Relaxed crystal structures

Mn2TiVO6 (P1), relaxed in r2SCAN+U:
{"group": "P1", "cell": {"a": 5.072, "b": 5.118, "c": 5.565, "alpha": 117.17, "beta": 90.19, "gamma": 119.04}, "sites": [["Mn", "1a", 0, 0, 0], ["Mn", "1a", 0.2961, 0.5653, 0.8398], ["Ti", "1a", 0.5049, 0.9975, 0.4755], ["V", "1a", 0.7971, 0.5767, 0.3696], ["O", "1a", 0.0671, 0.5008, 0.1934], ["O", "1a", 0.2067, 0.0618, 0.6495], ["O", "1a", 0.4251, 0.1159, 0.1903], ["O", "1a", 0.6067, 0.7977, 0.6495], ["O", "1a", 0.6774, 0.7588, 0.1828], ["O", "1a", 0.8647, 0.4535, 0.6548]]}

NiFe4Ti3O12 (P1), relaxed in r2SCAN+U:
{"group": "P1", "cell": {"a": 10.143, "b": 5.09, "c": 5.494, "alpha": 117.89, "beta": 89.78, "gamma": 120.06}, "sites": [["Fe", "1a", 0.1785, 0.714, 0.071], ["Fe", "1a", 0.6802, 0.7227, 0.0774], ["Fe", "1a", 0.3254, 0.2991, 0.9467], ["Fe", "1a", 0.8199, 0.2881, 0.9355], ["Ti", "1a", 0.0858, 0.3022, 0.4515], ["Ti", "1a", 0.5673, 0.3057, 0.4542], ["Ni", "1a", 0.4309, 0.7156, 0.5667], ["Ti", "1a", 0.9252, 0.7071, 0.5651], ["O", "1a", 0.2749, 0.496, 0.757], ["O", "1a", 0.7843, 0.5264, 0.7507], ["O", "1a", 0.1224, 0.8027, 0.7356], ["O", "1a", 0.6271, 0.801, 0.7647], ["O", "1a", 0.4784, 0.2173, 0.7636], ["O", "1a", 0.975, 0.1676, 0.7381], ["O", "1a", 0.2191, 0.4774, 0.2579], ["O", "1a", 0.7195, 0.508, 0.2751], ["O", "1a", 0.3902, 0.2146, 0.2556], ["O", "1a", 0.8874, 0.2064, 0.2791], ["O", "1a", 0.0244, 0.8166, 0.2588], ["O", "1a", 0.5355, 0.8392, 0.2677]]}

CuFe2TiO6 (P1), relaxed in r2SCAN+U:
{"group": "P1", "cell": {"a": 5.082, "b": 4.965, "c": 5.57, "alpha": 117.51, "beta": 93.71, "gamma": 118.04}, "sites": [["Fe", "1a", 0.358, 0.716, 0.074], ["Fe", "1a", 0.6626, 0.2937, 0.945], ["Ti", "1a", 0.1707, 0.3114, 0.4539], ["Cu", "1a", 0.8574, 0.7142, 0.5743], ["O", "1a", 0.5232, 0.4832, 0.7704], ["O", "1a", 0.2595, 0.8156, 0.7624], ["O", "1a", 0.9455, 0.204, 0.76], ["O", "1a", 0.4415, 0.5172, 0.2836], ["O", "1a", 0.7691, 0.2153, 0.2707], ["O", "1a", 0.0664, 0.8325, 0.2357]]}

Mn3Fe2Ti3O12 (P1), relaxed in r2SCAN+U:
{"group": "P1", "cell": {"a": 10.266, "b": 5.123, "c": 5.56, "alpha": 89.99, "beta": 62.32, "gamma": 119.88}, "sites": [["Mn", "1a", 0.143, 0.643, 0.077], ["Mn", "1a", 0.6484, 0.6458, 0.0864], ["Mn", "1a", 0.8654, 0.3677, 0.9166], ["Fe", "1a", 0.3612, 0.3543, 0.9333], ["Ti", "1a", 0.8641, 0.8649, 0.4446], ["Ti", "1a", 0.3546, 0.8484, 0.4377], ["Fe", "1a", 0.1538, 0.1547, 0.5674], ["Ti", "1a", 0.651, 0.1452, 0.557], ["O", "1a", 0.9126, 0.7798, 0.7356], ["O", "1a", 0.4213, 0.7564, 0.7328], ["O", "1a", 0.7485, 0.0534, 0.7305], ["O", "1a", 0.2627, 0.071, 0.742], ["O", "1a", 0.1185, 0.4651, 0.7308], ["O", "1a", 0.6001, 0.4293, 0.7408], ["O", "1a", 0.0994, 0.2242, 0.2473], ["O", "1a", 0.5885, 0.2109, 0.2721], ["O", "1a", 0.2708, 0.9682, 0.2537], ["O", "1a", 0.7677, 0.9659, 0.2672], ["O", "1a", 0.8901, 0.5645, 0.2739], ["O", "1a", 0.3992, 0.5708, 0.2469]]}

Mn2Fe3Ti3O12 (P1), relaxed in r2SCAN+U:
{"group": "P1", "cell": {"a": 10.235, "b": 5.126, "c": 5.565, "alpha": 90.04, "beta": 62.06, "gamma": 120.01}, "sites": [["Mn", "1a", 0.143, 0.643, 0.077], ["Fe", "1a", 0.6493, 0.6537, 0.0716], ["Mn", "1a", 0.8632, 0.3659, 0.9189], ["Fe", "1a", 0.3587, 0.3537, 0.9342], ["Ti", "1a", 0.8592, 0.8628, 0.4447], ["Ti", "1a", 0.3556, 0.8524, 0.4362], ["Fe", "1a", 0.15, 0.1518, 0.5707], ["Ti", "1a", 0.6498, 0.1472, 0.557], ["O", "1a", 0.9043, 0.7796, 0.7486], ["O", "1a", 0.4187, 0.7571, 0.7355], ["O", "1a", 0.7474, 0.0573, 0.7302], ["O", "1a", 0.26, 0.07, 0.7437], ["O", "1a", 0.1175, 0.4649, 0.7307], ["O", "1a", 0.5983, 0.4306, 0.7428], ["O", "1a", 0.0983, 0.2238, 0.2514], ["O", "1a", 0.5886, 0.2188, 0.2732], ["O", "1a", 0.2683, 0.9666, 0.2567], ["O", "1a", 0.7643, 0.9632, 0.2689], ["O", "1a", 0.8903, 0.5658, 0.2764], ["O", "1a", 0.4044, 0.5752, 0.2447]]}
